Relaxed structures: Cmcm ZrSi2(010) on P63/mcm Ti5Si3(0001)

10 cells of ZrSi2(010) on 3 of Ti5Si3(0001), with [001] along [11-20]; the film is strained by +5.0% and +1.5% in the plane and −2.3% along its normal. The learned potential PET-MAD placed the film on the substrate, for up to three pairs of terminations. DFT then relaxed up to 6 Å on each side of the interface, with the rest of the substrate held and the rest of the film rigid, and the same atoms of each slab alone.

The interface (125 Si, 75 Ti and 40 Zr atoms), relaxed in r2SCAN+rVV10:
240
Lattice="7.44 0 0 -3.72 19.3296 0 0 0 38.4" pbc="T T F"
Si 2.897 0.001 6.919
Si 5.994 2.507 6.921
Si 2.274 3.939 6.922
Si -0.823 6.444 6.919
Si 2.274 8.951 6.921
Si -1.446 10.382 6.922
Si 2.897 12.887 6.919
Si -1.447 15.394 6.921
Si 2.274 16.825 6.922
Ti 5.627 0.003 7.02
Ti 0.911 1.574 7.016
Ti 4.629 4.874 7.019
Ti 1.907 6.446 7.02
Ti 4.631 8.018 7.016
Ti 0.909 11.318 7.019
Ti -1.813 12.89 7.02
Ti 0.911 14.461 7.016
Ti -2.811 17.761 7.019
Ti 3.72 2.148 7.985
Ti -0.001 4.296 7.985
Ti 0 8.591 7.985
Ti 3.719 10.739 7.985
Ti 3.72 15.034 7.985
Ti -0.001 17.182 7.985
Ti 1.845 -0.001 9.438
Si 4.505 0 9.404
Ti 6.518 1.597 9.441
Si 1.468 2.542 9.402
Si 5.188 3.9 9.403
Ti 2.799 4.844 9.441
Si 0.785 6.443 9.404
Ti 5.565 6.442 9.438
Ti 2.797 8.041 9.441
Si 5.188 8.985 9.402
Si 1.468 10.343 9.403
Ti -0.921 11.288 9.441
Ti 1.845 12.885 9.438
Si 4.505 12.887 9.404
Ti -0.923 14.484 9.441
Si 1.468 15.428 9.402
Si -2.252 16.786 9.403
Ti 2.799 17.731 9.441
Ti 3.72 2.148 10.673
Ti 0 4.295 10.673
Ti 0 8.591 10.673
Ti 3.72 10.738 10.673
Ti 3.72 15.034 10.673
Ti 0 17.181 10.673
Si 2.918 0 11.954
Ti 5.58 0 11.954
Ti 0.93 1.611 11.954
Si 5.981 2.527 11.954
Si 2.261 3.916 11.954
Ti 4.65 4.832 11.954
Si -0.802 6.443 11.954
Ti 1.86 6.443 11.954
Ti 4.65 8.054 11.954
Si 2.261 8.97 11.954
Si -1.459 10.36 11.954
Ti 0.93 11.275 11.954
Ti -1.86 12.886 11.954
Si 2.918 12.886 11.954
Ti 0.93 14.498 11.954
Si -1.459 15.413 11.954
Si 2.261 16.803 11.954
Ti -2.79 17.718 11.954
Ti 3.713 2.147 13.219
Ti 0.008 4.306 13.218
Ti 0.007 8.581 13.218
Ti 3.712 10.74 13.218
Ti 3.72 15.044 13.245
Ti 0.001 17.174 13.245
Ti 1.833 0.016 14.501
Si 4.505 0.01 14.493
Ti 6.508 1.611 14.463
Si 1.461 2.566 14.508
Si 5.188 3.909 14.472
Ti 2.805 4.859 14.48
Si 0.799 6.444 14.527
Ti 5.583 6.444 14.466
Ti 2.805 8.029 14.479
Si 5.188 8.98 14.472
Si 1.46 10.322 14.508
Ti -0.933 11.278 14.461
Ti 1.832 12.872 14.501
Si 4.504 12.879 14.49
Ti -0.921 14.484 14.511
Ti 2.8 17.734 14.511
Si 1.479 15.415 14.589
Si -2.241 16.802 14.588
Ti 3.724 2.196 15.78
Ti -0.04 4.332 15.777
Ti -0.04 8.556 15.776
Ti 3.723 10.695 15.778
Ti 3.768 15.021 15.815
Ti 0.047 17.198 15.815
Si 3.044 0.038 16.924
Si 5.943 2.541 16.937
Si 2.203 3.908 16.927
Ti 4.617 4.877 16.9
Ti 4.616 8.015 16.899
Si 2.201 8.984 16.925
Si -1.498 10.349 16.934
Ti -1.804 12.92 16.905
Si 3.042 12.852 16.924
Ti 1.918 19.298 16.91
Ti 0.971 1.623 16.98
Ti 0.968 11.268 16.977
Si -1.455 15.524 16.985
Si 2.267 16.697 16.981
Si -0.808 6.446 17.092
Ti 1.787 6.446 17.294
Ti 0.953 14.455 17.302
Ti -2.767 17.767 17.3
Ti -0.071 4.16 18.395
Ti -0.069 8.734 18.392
Ti 3.744 14.953 18.514
Ti 0.026 17.266 18.512
Ti 3.611 2.33 18.555
Ti 3.61 10.561 18.552
Si 7.249 0.472 18.839
Si -0.191 12.424 18.835
Si 3.735 6.447 18.956
Si 2.156 0.04 19.147
Si 2.156 12.853 19.147
Si -0.879 14.694 19.25
Si 2.84 17.53 19.244
Si 2.179 4.662 19.332
Si 2.178 8.229 19.331
Si 4.889 0.143 19.388
Si 5.084 4.57 19.4
Si 5.086 8.324 19.398
Si 4.892 12.749 19.385
Si 0.079 6.448 19.471
Si 1.537 15.558 19.685
Si -2.184 16.666 19.681
Si 1.271 2.305 19.801
Si 1.267 10.59 19.801
Si 5.608 2.399 20.097
Si -1.846 10.496 20.104
Zr -0.244 4.505 21.45
Zr -0.245 8.397 21.448
Zr 3.415 0.674 21.526
Zr 3.416 12.229 21.526
Zr 7.134 0.651 21.598
Zr 3.528 4.463 21.607
Zr 3.53 8.442 21.605
Zr -0.308 12.255 21.596
Zr -0.297 16.082 21.635
Zr 3.423 16.15 21.635
Si 1.63 6.452 22.185
Si -2.156 14.19 22.24
Si 1.592 14.175 22.22
Si 1.565 18.044 22.24
Si -2.129 18.058 22.222
Si 1.58 2.606 22.291
Si 5.341 6.453 22.258
Si 1.579 10.299 22.289
Si 5.326 2.576 22.413
Si 5.327 10.328 22.417
Si -0.261 2.585 23.826
Si 3.459 2.585 23.826
Si -0.261 6.451 23.826
Si 3.459 6.451 23.826
Si -0.261 10.317 23.826
Si 3.459 10.317 23.826
Si -0.261 14.183 23.826
Si 3.459 14.183 23.826
Si -0.261 18.049 23.826
Si 3.459 18.049 23.826
Zr 1.598 0.653 24.573
Zr 5.318 0.653 24.573
Zr 1.598 4.519 24.573
Zr 5.318 4.519 24.573
Zr 1.598 8.385 24.573
Zr 5.318 8.385 24.573
Zr -2.122 12.251 24.573
Zr 1.598 12.251 24.573
Zr -2.122 16.117 24.573
Zr 1.598 16.117 24.573
Si 3.458 0.654 26.683
Si 7.178 0.654 26.683
Si 1.598 2.587 26.671
Si 5.318 2.587 26.671
Si -0.262 4.52 26.683
Si 3.458 4.52 26.683
Si 1.598 6.453 26.671
Si 5.318 6.453 26.671
Si -0.262 8.386 26.683
Si 3.458 8.386 26.683
Si 1.598 10.319 26.671
Si 5.318 10.319 26.671
Si -0.262 12.252 26.683
Si 3.458 12.252 26.683
Si -2.122 14.185 26.671
Si 1.598 14.185 26.671
Si -0.262 16.118 26.683
Si 3.458 16.118 26.683
Si -2.122 18.05 26.671
Si 1.598 18.05 26.671
Zr -0.264 2.583 28.758
Zr 3.456 2.583 28.758
Zr -0.264 6.449 28.758
Zr 3.456 6.449 28.758
Zr -0.264 10.315 28.758
Zr 3.456 10.315 28.758
Zr -0.264 14.181 28.758
Zr 3.456 14.181 28.758
Zr -0.264 18.047 28.758
Zr 3.456 18.047 28.758
Si 1.597 0.652 29.602
Si 5.317 0.652 29.602
Si 1.597 4.518 29.602
Si 5.317 4.518 29.602
Si 1.597 8.384 29.602
Si 5.317 8.384 29.602
Si -2.123 12.249 29.602
Si 1.597 12.249 29.602
Si -2.123 16.115 29.602
Si 1.597 16.115 29.602
Si 3.455 0.65 31.299
Si 7.175 0.65 31.299
Si -0.265 4.516 31.299
Si 3.455 4.516 31.299
Si -0.265 8.382 31.299
Si 3.455 8.382 31.299
Si -0.265 12.248 31.299
Si 3.455 12.248 31.299
Si -0.265 16.114 31.299
Si 3.455 16.114 31.299
Zr 1.594 2.585 31.566
Zr 5.314 2.585 31.566
Zr 1.594 6.451 31.566
Zr 5.314 6.451 31.566
Zr 1.594 10.317 31.566
Zr 5.314 10.317 31.566
Zr -2.126 14.183 31.566
Zr 1.594 14.183 31.566
Zr -2.126 18.049 31.566
Zr 1.594 18.049 31.566

The strained slab of Cmcm ZrSi2(010) alone (80 Si and 40 Zr atoms), relaxed in r2SCAN+rVV10:
120
Lattice="7.44 0 0 -3.72 19.3296 0 0 0 26.88" pbc="T T F"
Si 7.002 0.343 6.953
Si -0.266 16.159 7.03
Si 5.36 5.32 7.284
Si 1.633 5.112 7.562
Si 1.627 8.212 7.684
Si 1.635 0.769 7.914
Si 5.356 8.25 7.86
Si -0.224 6.645 8.001
Si 3.48 6.655 7.995
Si -2.334 12.665 8.029
Si -0.486 14.072 8.018
Si 1.804 16.087 8.044
Si 5.145 1.073 8.07
Si 3.514 17.729 8.08
Si -1.591 17.661 8.323
Si 5.333 3.316 8.39
Si 1.708 3.019 8.494
Si -1.925 10.435 8.517
Si 1.889 13.763 8.466
Si 1.628 10.372 8.597
Zr 7.192 0.646 10.039
Zr 3.41 0.604 10.077
Zr -0.23 4.627 10.072
Zr 3.468 4.62 10.088
Zr -0.233 8.431 10.142
Zr 3.487 8.451 10.128
Zr -0.22 12.181 10.09
Zr 3.448 12.209 10.11
Zr -0.174 16.093 10.109
Zr 3.484 16.132 10.25
Si -2.089 14.186 10.637
Si 5.327 2.605 10.775
Si 1.617 6.513 10.786
Si 5.341 6.5 10.789
Si -2.099 18.032 10.845
Si 1.613 18.082 10.757
Si 1.612 2.618 10.858
Si 1.614 10.312 10.949
Si 5.346 10.331 10.907
Si 1.633 14.143 10.903
Si -0.247 2.605 12.361
Si 3.473 2.605 12.361
Si -0.247 6.471 12.361
Si 3.473 6.471 12.361
Si -0.247 10.336 12.361
Si 3.473 10.336 12.361
Si -0.247 14.202 12.361
Si 3.473 14.202 12.361
Si -0.247 18.068 12.361
Si 3.473 18.068 12.361
Zr 1.612 0.672 13.107
Zr 5.332 0.672 13.107
Zr 1.612 4.538 13.107
Zr 5.332 4.538 13.107
Zr 1.612 8.404 13.107
Zr 5.332 8.404 13.107
Zr -2.108 12.27 13.107
Zr 1.612 12.27 13.107
Zr -2.108 16.136 13.107
Zr 1.612 16.136 13.107
Si 3.473 0.673 15.218
Si 7.193 0.673 15.218
Si 1.612 2.606 15.205
Si 5.332 2.606 15.205
Si -0.247 4.539 15.218
Si 3.473 4.539 15.218
Si 1.612 6.472 15.205
Si 5.332 6.472 15.205
Si -0.247 8.405 15.218
Si 3.473 8.405 15.218
Si 1.612 10.338 15.205
Si 5.332 10.338 15.205
Si -0.247 12.271 15.218
Si 3.473 12.271 15.218
Si -2.108 14.204 15.205
Si 1.612 14.204 15.205
Si -0.247 16.137 15.218
Si 3.473 16.137 15.218
Si -2.108 18.07 15.205
Si 1.612 18.07 15.205
Zr -0.249 2.603 17.293
Zr 3.471 2.603 17.293
Zr -0.249 6.468 17.293
Zr 3.471 6.468 17.293
Zr -0.249 10.334 17.293
Zr 3.471 10.334 17.293
Zr -0.249 14.2 17.293
Zr 3.471 14.2 17.293
Zr -0.249 18.066 17.293
Zr 3.471 18.066 17.293
Si 1.612 0.671 18.137
Si 5.332 0.671 18.137
Si 1.612 4.537 18.137
Si 5.332 4.537 18.137
Si 1.612 8.403 18.137
Si 5.332 8.403 18.137
Si -2.108 12.269 18.137
Si 1.612 12.269 18.137
Si -2.108 16.135 18.137
Si 1.612 16.135 18.137
Si 3.469 0.67 19.833
Si 7.189 0.67 19.833
Si -0.251 4.536 19.833
Si 3.469 4.536 19.833
Si -0.251 8.402 19.833
Si 3.469 8.402 19.833
Si -0.251 12.268 19.833
Si 3.469 12.268 19.833
Si -0.251 16.134 19.833
Si 3.469 16.134 19.833
Zr 1.608 2.604 20.101
Zr 5.328 2.604 20.101
Zr 1.608 6.47 20.101
Zr 5.328 6.47 20.101
Zr 1.608 10.336 20.101
Zr 5.328 10.336 20.101
Zr -2.112 14.202 20.101
Zr 1.608 14.202 20.101
Zr -2.112 18.068 20.101
Zr 1.608 18.068 20.101

The interface (125 Si, 75 Ti and 40 Zr atoms), relaxed in r2SCAN+rVV10:
240
Lattice="7.44 0 0 -3.72 19.3296 0 0 0 40.32" pbc="T T F"
Ti 3.716 2.153 7.32
Ti -0.004 8.596 7.32
Ti 3.716 15.04 7.32
Si 2.938 0.02 8.474
Si 5.954 2.535 8.474
Si 2.268 3.892 8.479
Si -0.782 6.463 8.474
Si 2.234 8.978 8.474
Si -1.452 10.335 8.479
Si 2.938 12.907 8.474
Si -1.486 15.421 8.474
Si 2.268 16.779 8.479
Ti 5.614 0.019 8.706
Ti 0.928 1.572 8.706
Ti 4.617 4.86 8.707
Ti 1.894 6.462 8.706
Ti 4.648 8.015 8.706
Ti 0.898 11.303 8.707
Ti -1.826 12.906 8.706
Ti 0.928 14.459 8.706
Ti -2.822 17.746 8.707
Ti -0.003 4.296 9.651
Ti 3.717 10.739 9.651
Ti -0.003 17.182 9.651
Ti 3.721 2.148 9.803
Ti 0.001 8.591 9.803
Ti 3.721 15.034 9.803
Ti 1.859 0.005 11.068
Ti 6.507 1.605 11.067
Si 1.445 2.544 11.092
Si 5.2 3.919 11.093
Ti 2.797 4.831 11.068
Si 0.795 6.422 11.093
Ti 5.579 6.448 11.068
Ti 2.787 8.048 11.067
Si 5.165 8.988 11.092
Si 1.48 10.362 11.093
Ti -0.923 11.274 11.068
Ti 1.859 12.891 11.068
Si 4.515 12.866 11.093
Ti -0.933 14.491 11.067
Si 1.445 15.431 11.092
Si -2.24 16.805 11.093
Ti 2.797 17.717 11.068
Si 0.795 19.309 11.093
Ti 3.719 2.148 12.342
Ti -0.001 4.295 12.344
Ti -0.001 8.591 12.342
Ti 3.719 10.738 12.344
Ti 3.719 15.034 12.342
Ti -0.001 17.181 12.344
Si 2.918 0 13.617
Ti 5.58 0 13.617
Ti 0.93 1.611 13.617
Si 5.981 2.527 13.617
Si 2.261 3.916 13.617
Ti 4.65 4.832 13.617
Si -0.802 6.443 13.617
Ti 1.86 6.443 13.617
Ti 4.65 8.054 13.617
Si 2.261 8.97 13.617
Si -1.459 10.36 13.617
Ti 0.93 11.275 13.617
Ti -1.86 12.886 13.617
Si 2.918 12.886 13.617
Ti 0.93 14.498 13.617
Si -1.459 15.413 13.617
Si 2.261 16.803 13.617
Ti -2.79 17.718 13.617
Ti 3.717 2.133 14.847
Ti 0.001 4.298 14.887
Ti 0.004 8.612 14.923
Ti 3.716 15.019 14.894
Ti 0.008 17.188 14.887
Ti 3.745 10.736 14.994
Ti 1.827 0.01 16.066
Si 5.195 3.892 16.068
Ti 2.804 4.825 16.066
Ti 5.552 6.447 16.141
Ti -0.928 14.5 16.147
Si -2.252 16.804 16.111
Ti 2.806 17.771 16.128
Ti 6.505 1.579 16.176
Si 1.445 2.556 16.155
Si 0.771 6.403 16.175
Ti 2.817 7.996 16.182
Ti -0.879 11.31 16.164
Ti 1.851 12.909 16.211
Si 1.46 15.457 16.178
Si 0.773 19.323 16.153
Si 5.202 9.01 16.328
Si 1.533 10.345 16.303
Si 4.503 12.891 16.259
Ti 3.71 2.138 17.329
Ti 0.071 8.517 17.479
Ti 3.721 15.138 17.456
Ti -0.041 17.241 17.489
Ti -0.068 4.208 17.562
Ti 3.785 10.778 17.856
Si 2.219 3.826 18.438
Si 2.849 0.046 18.54
Ti 4.592 4.817 18.479
Ti -2.904 17.844 18.495
Ti 0.851 1.591 18.596
Si -0.737 6.372 18.558
Ti 1.945 6.377 18.591
Si -1.254 10.299 18.573
Si 3.011 13.072 18.634
Si -1.508 15.551 18.569
Si 2.195 16.834 18.588
Si 5.825 2.499 18.664
Si 2.259 8.943 18.675
Ti -1.753 12.935 18.652
Ti 0.903 14.618 18.704
Ti 5.439 0.015 18.834
Ti 4.726 8.015 18.91
Ti 1.11 11.285 18.916
Ti 3.487 2.114 19.897
Ti -0.099 8.23 20.196
Ti 3.694 15.29 20.171
Si -0.314 3.803 20.322
Si 3.21 4.563 20.683
Si 5.379 5.736 20.722
Si 4.998 10.037 20.651
Si 7.359 0.113 20.777
Si 2.785 7.84 20.844
Si 3.145 11.529 20.774
Si 1.365 13.152 20.781
Si -0.613 11.618 20.853
Si -0.821 15.202 20.85
Si -2.179 17.327 20.94
Si 1.887 17.761 20.854
Si -0.194 19.084 20.883
Si 5.593 1.789 21.036
Si 1.285 5.977 21.033
Si 1.336 2.114 21.082
Si -2.3 13.366 21.148
Si 1.454 9.875 21.169
Si 1.54 15.437 21.523
Si 5.186 7.9 21.64
Zr 3.378 1.951 22.968
Zr 3.251 13.517 23.012
Zr -0.298 17.34 22.976
Zr 3.431 17.406 23.049
Zr -0.437 5.892 23.058
Zr 3.333 5.93 23.088
Zr -0.513 9.696 23.062
Zr 3.338 9.681 23.107
Zr -0.355 13.535 23.121
Zr -0.312 1.942 23.178
Si -2.231 15.449 23.741
Si 1.537 0.001 23.778
Si 5.224 0 23.758
Si 1.497 3.932 23.773
Si 5.201 3.902 23.762
Si 1.446 7.799 23.752
Si 1.463 11.582 23.798
Si 5.173 11.636 23.805
Si 1.501 15.482 23.917
Si 5.196 7.758 23.978
Si 3.348 0.025 25.351
Si 7.068 0.025 25.351
Si -0.372 3.891 25.351
Si 3.348 3.891 25.351
Si -0.372 7.757 25.351
Si 3.348 7.757 25.351
Si -0.372 11.623 25.351
Si 3.348 11.623 25.351
Si -0.372 15.489 25.351
Si 3.348 15.489 25.351
Zr 1.487 1.958 26.098
Zr 5.207 1.958 26.098
Zr 1.487 5.824 26.098
Zr 5.207 5.824 26.098
Zr 1.487 9.69 26.098
Zr 5.207 9.69 26.098
Zr -2.233 13.556 26.098
Zr 1.487 13.556 26.098
Zr -2.233 17.422 26.098
Zr 1.487 17.422 26.098
Si 1.487 0.026 28.196
Si 5.207 0.026 28.196
Si -0.373 1.96 28.208
Si 3.347 1.96 28.208
Si 1.487 3.892 28.196
Si 5.207 3.892 28.196
Si -0.373 5.825 28.208
Si 3.347 5.825 28.208
Si 1.487 7.758 28.196
Si 5.207 7.758 28.196
Si -0.373 9.691 28.208
Si 3.347 9.691 28.208
Si -2.233 11.624 28.196
Si 1.487 11.624 28.196
Si -0.373 13.557 28.208
Si 3.347 13.557 28.208
Si -2.233 15.49 28.196
Si 1.487 15.49 28.196
Si -0.373 17.423 28.208
Si 3.347 17.423 28.208
Zr 3.345 0.023 30.284
Zr 7.065 0.023 30.284
Zr -0.375 3.889 30.284
Zr 3.346 3.889 30.284
Zr -0.374 7.755 30.284
Zr 3.345 7.755 30.284
Zr -0.374 11.621 30.284
Zr 3.345 11.621 30.284
Zr -0.374 15.487 30.284
Zr 3.345 15.487 30.284
Si 1.486 1.957 31.127
Si 5.206 1.957 31.127
Si 1.486 5.823 31.127
Si 5.206 5.823 31.127
Si 1.486 9.689 31.127
Si 5.206 9.689 31.127
Si -2.234 13.555 31.127
Si 1.486 13.555 31.127
Si -2.234 17.421 31.127
Si 1.486 17.421 31.127
Si -0.376 1.956 32.824
Si 3.344 1.956 32.824
Si -0.376 5.822 32.824
Si 3.344 5.822 32.824
Si -0.376 9.688 32.824
Si 3.344 9.688 32.824
Si -0.376 13.554 32.824
Si 3.344 13.554 32.824
Si -0.376 17.42 32.824
Si 3.344 17.42 32.824
Zr 1.483 0.024 33.091
Zr 5.203 0.024 33.091
Zr 1.483 3.89 33.091
Zr 5.203 3.89 33.091
Zr 1.483 7.756 33.091
Zr 5.203 7.756 33.091
Zr -2.237 11.622 33.091
Zr 1.483 11.622 33.091
Zr -2.237 15.488 33.091
Zr 1.483 15.488 33.091

The interface (125 Si, 75 Ti and 40 Zr atoms), relaxed in r2SCAN+rVV10:
240
Lattice="7.44 0 0 -3.72 19.3296 0 0 0 38.4" pbc="T T F"
Si 2.897 0.001 6.529
Si 5.994 2.507 6.531
Si 2.274 3.939 6.532
Si -0.823 6.444 6.529
Si 2.274 8.951 6.531
Si -1.446 10.382 6.532
Si 2.897 12.887 6.529
Si -1.447 15.394 6.531
Si 2.274 16.825 6.532
Ti 5.627 0.003 6.63
Ti 0.911 1.574 6.626
Ti 4.629 4.874 6.629
Ti 1.907 6.446 6.63
Ti 4.631 8.018 6.626
Ti 0.909 11.318 6.629
Ti -1.813 12.89 6.63
Ti 0.911 14.461 6.626
Ti -2.811 17.761 6.629
Ti 3.72 2.148 7.595
Ti -0.001 4.296 7.595
Ti 0 8.591 7.595
Ti 3.719 10.739 7.595
Ti 3.72 15.034 7.595
Ti -0.001 17.182 7.595
Ti 1.845 -0.001 9.048
Si 4.505 0 9.014
Si 1.468 2.542 9.012
Si 5.188 3.9 9.014
Si 0.785 6.443 9.014
Ti 5.565 6.442 9.048
Si 5.188 8.985 9.012
Si 1.468 10.343 9.014
Ti 1.845 12.885 9.048
Si 4.505 12.887 9.014
Si 1.468 15.428 9.012
Si -2.252 16.786 9.014
Ti 6.518 1.597 9.051
Ti 2.799 4.844 9.052
Ti 2.797 8.041 9.051
Ti -0.921 11.288 9.052
Ti -0.923 14.484 9.051
Ti 2.799 17.731 9.052
Ti 3.72 2.148 10.284
Ti 0 4.295 10.283
Ti 0 8.591 10.284
Ti 3.72 10.738 10.283
Ti 3.72 15.034 10.284
Ti 0 17.181 10.283
Si 2.918 0 11.564
Ti 5.58 0 11.564
Ti 0.93 1.611 11.564
Si 5.981 2.527 11.564
Si 2.261 3.916 11.564
Ti 4.65 4.832 11.564
Si -0.802 6.443 11.564
Ti 1.86 6.443 11.564
Ti 4.65 8.054 11.564
Si 2.261 8.97 11.564
Si -1.459 10.36 11.564
Ti 0.93 11.275 11.564
Ti -1.86 12.886 11.564
Si 2.918 12.886 11.564
Ti 0.93 14.498 11.564
Si -1.459 15.413 11.564
Si 2.261 16.803 11.564
Ti -2.79 17.718 11.564
Ti 3.727 2.143 12.83
Ti -0.008 4.311 12.819
Ti -0.008 8.576 12.82
Ti 3.727 10.743 12.829
Ti 3.724 15.034 12.862
Ti 0.004 17.182 12.862
Ti 6.535 1.592 14.022
Si 1.466 2.532 14.043
Si 1.466 10.354 14.043
Ti -0.905 11.294 14.021
Si 4.542 0.011 14.114
Si 5.172 3.9 14.146
Ti 2.789 4.848 14.129
Si 0.803 6.443 14.115
Ti 5.562 6.443 14.055
Ti 2.788 8.038 14.128
Si 5.171 8.986 14.146
Si 4.542 12.875 14.114
Ti -0.905 14.488 14.114
Ti 2.814 17.727 14.115
Ti 1.878 0 14.157
Ti 1.878 12.885 14.158
Si 1.477 15.429 14.167
Si -2.243 16.785 14.167
Ti 0.04 4.314 15.331
Ti 0.039 8.571 15.331
Ti 3.641 2.138 15.404
Ti 3.641 10.748 15.404
Ti 3.732 14.955 15.455
Ti 0.012 17.259 15.454
Si 5.938 2.603 16.339
Si -1.502 10.282 16.339
Ti 0.911 1.664 16.541
Ti 0.911 11.222 16.541
Ti 4.575 4.906 16.62
Si -0.829 6.442 16.606
Ti 4.575 7.978 16.619
Ti 0.979 14.5 16.647
Si -1.454 15.461 16.634
Si 2.266 16.753 16.634
Ti -2.74 17.715 16.648
Ti 5.681 0.04 16.658
Ti -1.759 12.846 16.659
Si 2.213 3.924 16.815
Si 2.213 8.962 16.813
Si 2.929 0.1 16.899
Ti 1.72 6.443 16.906
Si 2.93 12.785 16.9
Ti -0.161 4.216 17.814
Ti -0.161 8.669 17.813
Ti 3.97 2.286 17.977
Ti 3.97 10.598 17.979
Ti 3.73 14.965 18.031
Ti 0.009 17.248 18.03
Si 6.66 1.884 18.53
Si -0.78 11.001 18.532
Si 3.721 6.443 18.743
Si -0.652 14.444 18.709
Si 3.069 17.771 18.709
Si -0.231 6.443 18.981
Zr 1.394 0.441 19.682
Zr 1.395 12.442 19.685
Zr 1.8 4.585 19.86
Zr 1.8 8.3 19.859
Zr 5.334 4.416 19.985
Zr 5.335 8.47 19.984
Zr 5.154 0.413 20.078
Zr -2.285 12.473 20.077
Zr 1.417 15.989 20.095
Zr -2.304 16.226 20.096
Si 3.324 2.421 20.307
Si 3.326 10.463 20.306
Si 3.314 14.244 20.364
Si -0.406 17.971 20.363
Si 7.112 0.647 22.021
Si 1.486 2.562 22.012
Si -0.218 4.519 22.036
Si 1.579 6.443 22.002
Si 5.337 6.444 22.015
Si -0.22 8.367 22.035
Si 1.489 10.323 22.013
Si -0.329 12.241 22.021
Si 5.29 2.544 22.1
Si 3.514 4.595 22.068
Si 3.513 8.295 22.068
Si 5.29 10.345 22.101
Si 1.444 14.091 22.102
Si -2.279 18.125 22.101
Si 3.337 0.64 22.152
Si 3.336 12.247 22.152
Si -2.17 14.275 22.157
Si -0.375 16.092 22.177
Si 3.344 16.125 22.177
Si 1.55 17.944 22.157
Zr -0.317 2.577 24.226
Zr 3.403 2.577 24.226
Zr -0.317 6.443 24.226
Zr 3.403 6.443 24.226
Zr -0.317 10.309 24.226
Zr 3.403 10.309 24.226
Zr -0.317 14.175 24.226
Zr 3.403 14.175 24.226
Zr -0.317 18.041 24.226
Zr 3.403 18.041 24.226
Si 1.544 0.644 24.97
Si 5.264 0.644 24.97
Si 1.544 4.51 24.97
Si 5.263 4.51 24.97
Si 1.544 8.376 24.97
Si 5.263 8.376 24.97
Si -2.176 12.242 24.97
Si 1.544 12.242 24.97
Si -2.176 16.108 24.97
Si 1.544 16.108 24.97
Si 3.404 0.644 26.507
Si 7.124 0.644 26.507
Si -0.316 4.51 26.507
Si 3.404 4.51 26.507
Si -0.316 8.376 26.507
Si 3.404 8.376 26.507
Si -0.316 12.241 26.507
Si 3.404 12.241 26.507
Si -0.316 16.107 26.507
Si 3.404 16.107 26.507
Zr 1.543 2.577 27.253
Zr 5.263 2.577 27.253
Zr 1.543 6.443 27.253
Zr 5.263 6.443 27.253
Zr 1.543 10.309 27.253
Zr 5.263 10.309 27.253
Zr -2.177 14.175 27.253
Zr 1.543 14.175 27.253
Zr -2.177 18.041 27.253
Zr 1.543 18.041 27.253
Si 1.542 0.645 29.379
Si 5.262 0.645 29.379
Si -0.316 2.58 29.407
Si 3.404 2.58 29.407
Si 1.542 4.511 29.379
Si 5.262 4.511 29.379
Si -0.316 6.446 29.407
Si 3.404 6.446 29.407
Si 1.542 8.377 29.379
Si 5.262 8.377 29.379
Si -0.316 10.312 29.407
Si 3.404 10.312 29.407
Si -2.178 12.243 29.379
Si 1.542 12.243 29.379
Si -0.316 14.178 29.407
Si 3.404 14.178 29.407
Si -2.178 16.109 29.379
Si 1.542 16.109 29.379
Si -0.316 18.044 29.407
Si 3.404 18.044 29.407
Zr 3.4 0.643 31.484
Zr 7.12 0.643 31.484
Zr -0.32 4.509 31.484
Zr 3.4 4.509 31.484
Zr -0.32 8.375 31.484
Zr 3.4 8.375 31.484
Zr -0.32 12.241 31.484
Zr 3.4 12.241 31.484
Zr -0.32 16.107 31.484
Zr 3.4 16.107 31.484
Si 1.539 2.575 31.913
Si 5.259 2.575 31.913
Si 1.539 6.441 31.913
Si 5.259 6.441 31.913
Si 1.539 10.307 31.913
Si 5.259 10.307 31.913
Si -2.181 14.173 31.913
Si 1.539 14.173 31.913
Si -2.181 18.039 31.913
Si 1.539 18.039 31.913
